Relaxed structures from a DFT study of SiH3 adsorbed on bare CoSi2(111), ending in a Si-Co-Si trilayer

They can include metastable forms and reference structures, such as a clean host or a free molecule. Learned potentials proposed many of the starting structures, and made any amorphous part.

A slab (Co27H3Si55), relaxed in r2SCAN+rVV10 with the first 27 atoms held:
85
Lattice="11.2586 0 0 -5.6293 9.7502 0 0 0 25" pbc="T T F"
Si 0 0 5
Si 3.753 0 5
Si 7.506 0 5
Si -1.876 3.25 5
Si 1.876 3.25 5
Si 5.629 3.25 5
Si -3.753 6.5 5
Si 0 6.5 5
Si 3.753 6.5 5
Co 0 2.167 5.766
Co 3.753 2.167 5.766
Co 7.506 2.167 5.766
Co -1.876 5.417 5.766
Co 1.876 5.417 5.766
Co 5.629 5.417 5.766
Co -3.753 8.667 5.766
Co 0 8.667 5.766
Co 3.753 8.667 5.766
Si 1.876 1.083 6.532
Si 5.629 1.083 6.532
Si 9.382 1.083 6.532
Si 0 4.333 6.532
Si 3.753 4.333 6.532
Si 7.506 4.333 6.532
Si -1.876 7.583 6.532
Si 1.876 7.583 6.532
Si 5.629 7.583 6.532
Si 0.003 2.192 8.039
Si 3.746 2.171 8.041
Si 7.519 2.171 8.041
Si -1.874 5.408 8.032
Si 1.879 5.408 8.032
Si 5.633 5.41 8.036
Si -3.749 8.655 8.046
Si 0.003 8.651 8.044
Si 3.755 8.655 8.047
Co 1.867 1.089 8.83
Co 5.633 1.076 8.838
Co 9.399 1.089 8.831
Co 3.756 4.33 8.841
Co 7.511 4.33 8.841
Co 5.634 7.571 8.847
Co 0.004 4.351 8.853
Co -1.865 7.566 8.862
Co 1.872 7.566 8.863
Si -1.867 3.255 9.641
Si 1.875 3.255 9.641
Si 5.633 3.259 9.625
Si 3.759 6.491 9.645
Si 7.508 6.49 9.645
Si -1.882 9.748 9.564
Si 1.889 9.749 9.566
Si 5.633 9.742 9.626
Si 0.004 6.497 9.685
Si 1.866 1.088 11.121
Si 5.637 1.126 11.13
Si 9.408 1.088 11.122
Si 0.006 4.343 11.145
Si 3.766 4.323 11.128
Si 7.508 4.323 11.127
Si 5.637 7.565 11.142
Si -1.866 7.559 11.159
Si 1.88 7.559 11.16
Co 3.755 0.007 11.834
Co 7.517 0.007 11.836
Co -1.859 3.245 11.942
Co 1.87 3.245 11.941
Co 5.636 3.253 11.932
Co -3.739 6.488 11.949
Co 3.751 6.488 11.948
Co -5.623 9.746 11.923
Co 0.005 6.491 12.095
Si -3.752 8.667 12.549
Si 0.006 8.735 12.512
Si 3.759 8.666 12.548
Si 0.003 2.153 12.602
Si 3.749 2.173 12.558
Si 7.518 2.172 12.558
Si -1.906 5.373 12.589
Si 1.913 5.374 12.588
Si 5.632 5.419 12.612
H 0.004 8.707 14.172
Si 0.001 7.004 14.253
H -1.203 6.98 15.127
H 1.2 6.975 15.133

A slab (Co27H3Si55), relaxed in rev-vdW-DF2 with the first 27 atoms held:
85
Lattice="11.3464 0 0 -5.6732 9.8263 0 0 0 25.195" pbc="T T F"
Si 0 0 5.039
Si 3.782 0 5.039
Si 7.564 0 5.039
Si -1.891 3.275 5.039
Si 1.891 3.275 5.039
Si 5.673 3.275 5.039
Si -3.782 6.551 5.039
Si 0 6.551 5.039
Si 3.782 6.551 5.039
Co 0 2.184 5.811
Co 3.782 2.184 5.811
Co 7.565 2.184 5.811
Co -1.891 5.459 5.811
Co 1.891 5.459 5.811
Co 5.673 5.459 5.811
Co -3.782 8.735 5.811
Co 0 8.735 5.811
Co 3.782 8.735 5.811
Si 1.891 1.091 6.583
Si 5.673 1.091 6.583
Si 9.455 1.091 6.583
Si 0 4.367 6.583
Si 3.782 4.367 6.583
Si 7.564 4.367 6.583
Si -1.891 7.642 6.583
Si 1.891 7.642 6.583
Si 5.673 7.642 6.583
Si 0.003 2.213 8.1
Si 3.772 2.188 8.102
Si 7.58 2.189 8.103
Si -1.888 5.45 8.094
Si 1.893 5.449 8.094
Si 5.677 5.452 8.098
Si -3.779 8.722 8.109
Si 0.003 8.719 8.108
Si 3.784 8.722 8.109
Co 1.877 1.098 8.9
Co 5.677 1.087 8.905
Co 9.476 1.098 8.9
Co 0.003 4.387 8.928
Co 3.784 4.363 8.913
Co 7.57 4.363 8.913
Co -1.879 7.623 8.935
Co 1.887 7.624 8.935
Co 5.677 7.629 8.92
Si 7.578 0 9.646
Si -1.898 9.825 9.644
Si -1.881 3.279 9.729
Si 1.889 3.279 9.728
Si 5.677 3.287 9.71
Si 3.788 6.541 9.732
Si 7.566 6.541 9.733
Si 5.676 9.816 9.716
Si 0.004 6.549 9.777
Si 1.88 1.094 11.211
Si 5.681 1.142 11.213
Si 9.479 1.094 11.212
Si 0.006 4.38 11.242
Si 3.796 4.355 11.219
Si 7.566 4.356 11.219
Si 5.68 7.623 11.235
Si -1.879 7.617 11.254
Si 1.893 7.616 11.254
Co 3.786 0.008 11.93
Co 7.571 0.007 11.932
Co -1.874 3.267 12.046
Co 1.884 3.267 12.045
Co 5.679 3.282 12.038
Co -5.668 9.821 12.031
Co -3.768 6.539 12.054
Co 3.779 6.538 12.052
Co 0.005 6.544 12.212
Si 0.004 8.811 12.63
Si 0.003 2.167 12.735
Si 3.78 2.187 12.693
Si 7.573 2.186 12.693
Si -1.924 5.411 12.72
Si 1.931 5.412 12.72
Si 5.676 5.463 12.749
Si -3.779 8.736 12.684
Si 3.785 8.735 12.683
H 0 8.764 14.316
Si 0.008 7.062 14.388
H -1.2 7.015 15.271
H 1.223 7.03 15.263

A slab (Co27H3Si55), relaxed in vdW-DF2 with the first 27 atoms held:
85
Lattice="11.6053 0 0 -5.8027 10.0505 0 0 0 25.77" pbc="T T F"
Si 0 0 5.154
Si 3.869 0 5.154
Si 7.737 0 5.154
Si -1.934 3.35 5.154
Si 1.934 3.35 5.154
Si 5.802 3.35 5.154
Si -3.869 6.7 5.154
Si 0 6.7 5.154
Si 3.869 6.7 5.154
Co 0 2.234 5.944
Co 3.869 2.234 5.944
Co 7.737 2.234 5.944
Co -1.934 5.584 5.944
Co 1.934 5.584 5.944
Co 5.802 5.584 5.944
Co -3.869 8.934 5.944
Co 0 8.934 5.944
Co 3.869 8.934 5.944
Si 1.934 1.116 6.733
Si 5.802 1.116 6.733
Si 9.671 1.116 6.733
Si 0 4.466 6.733
Si 3.869 4.466 6.733
Si 7.737 4.466 6.733
Si -1.934 7.817 6.733
Si 1.934 7.817 6.733
Si 5.802 7.817 6.733
Si 3.854 2.235 8.282
Si 7.76 2.235 8.282
Si 0.004 2.273 8.28
Si -1.932 5.571 8.27
Si 1.941 5.571 8.27
Si 5.807 5.573 8.278
Si -3.86 8.917 8.292
Si 0.004 8.921 8.291
Si 3.869 8.917 8.292
Co 1.914 1.121 9.103
Co 5.808 1.115 9.108
Co 9.7 1.12 9.104
Co 0.005 4.498 9.145
Co 3.871 4.459 9.12
Co 7.745 4.459 9.119
Co -1.917 7.792 9.149
Co 1.926 7.793 9.15
Co 5.808 7.801 9.131
Si 3.859 0.002 9.861
Si 7.755 0.003 9.864
Si 5.808 3.363 9.944
Si -1.921 3.35 9.963
Si 1.932 3.35 9.963
Si 0.006 6.702 10.047
Si 3.877 6.687 9.968
Si 7.739 6.686 9.969
Si 5.808 10.038 9.959
Si 1.927 1.112 11.475
Si 9.7 1.112 11.476
Si 5.814 1.184 11.475
Si 3.884 4.449 11.483
Si 7.743 4.449 11.482
Si 0.01 4.498 11.523
Si -1.916 7.78 11.53
Si 1.935 7.78 11.529
Si 5.813 7.789 11.507
Co 3.881 0.003 12.192
Co 7.742 0.002 12.195
Co -1.91 3.336 12.324
Co 1.927 3.336 12.323
Co 5.812 3.364 12.318
Co -3.847 6.681 12.336
Co 3.863 6.681 12.334
Co -5.793 10.039 12.319
Co 0.007 6.703 12.57
Si 0.006 9.022 12.93
Si 3.87 2.237 13.007
Si 7.746 2.236 13.007
Si -1.971 5.521 13.042
Si 1.979 5.523 13.043
Si -3.866 8.932 13
Si 3.874 8.934 12.998
Si 0.004 2.206 13.052
Si 5.806 5.595 13.074
H 0.003 8.987 14.65
Si 0.004 7.319 14.783
H -1.203 7.264 15.648
H 1.208 7.268 15.653

A slab (Co27H3Si55), relaxed in RPBE with the first 27 atoms held:
85
Lattice="11.4353 0 0 -5.7177 9.9033 0 0 0 25.3925" pbc="T T F"
Si 0 0 5.079
Si 3.812 0 5.079
Si 7.624 0 5.079
Si -1.905 3.301 5.079
Si 1.905 3.301 5.079
Si 5.717 3.301 5.079
Si -3.812 6.602 5.079
Si 0 6.602 5.079
Si 3.812 6.602 5.079
Co 0 2.201 5.856
Co 3.812 2.201 5.856
Co 7.624 2.201 5.856
Co -1.906 5.502 5.856
Co 1.905 5.502 5.856
Co 5.717 5.502 5.856
Co -3.812 8.803 5.856
Co 0 8.803 5.856
Co 3.812 8.803 5.856
Si 1.905 1.1 6.635
Si 5.717 1.1 6.635
Si 9.529 1.1 6.635
Si 0 4.401 6.635
Si 3.812 4.401 6.635
Si 7.624 4.401 6.635
Si -1.906 7.702 6.635
Si 1.905 7.702 6.635
Si 5.717 7.702 6.635
Si 0.003 2.23 8.164
Si 3.803 2.205 8.166
Si 7.637 2.205 8.166
Si -1.904 5.493 8.156
Si 1.908 5.492 8.156
Si 5.721 5.494 8.161
Si -3.808 8.791 8.173
Si 0.003 8.788 8.17
Si 3.813 8.79 8.173
Co 1.894 1.107 8.97
Co 5.721 1.095 8.976
Co 9.549 1.107 8.969
Co 0.003 4.422 8.997
Co 3.814 4.397 8.982
Co 7.629 4.397 8.982
Co -1.893 7.683 9.004
Co 1.901 7.684 9.005
Co 5.722 7.689 8.988
Si 7.638 0 9.717
Si -1.912 9.902 9.717
Si -1.896 3.306 9.799
Si 1.904 3.306 9.798
Si 5.722 3.311 9.781
Si 3.818 6.592 9.801
Si 7.626 6.591 9.802
Si 5.721 9.894 9.782
Si 0.004 6.6 9.851
Si 1.897 1.103 11.298
Si 5.725 1.149 11.303
Si 9.552 1.104 11.298
Si 0.006 4.415 11.328
Si 3.824 4.39 11.305
Si 7.625 4.39 11.305
Si -1.894 7.675 11.339
Si 1.906 7.674 11.341
Si 5.725 7.681 11.32
Co 3.818 0.004 12.023
Co 7.629 0.004 12.023
Co -1.889 3.294 12.135
Co 1.899 3.295 12.134
Co 5.723 3.307 12.125
Co -3.797 6.589 12.142
Co 3.807 6.589 12.141
Co -5.712 9.898 12.113
Co 0.004 6.595 12.307
Si -3.811 8.804 12.746
Si 3.817 8.804 12.745
Si 0.005 8.87 12.719
Si 0.003 2.184 12.801
Si 3.809 2.204 12.76
Si 7.633 2.203 12.76
Si -1.934 5.457 12.796
Si 1.94 5.459 12.796
Si 5.72 5.506 12.816
H 0.007 8.826 14.42
Si -0.006 7.124 14.502
H -1.219 7.089 15.381
H 1.196 7.071 15.396
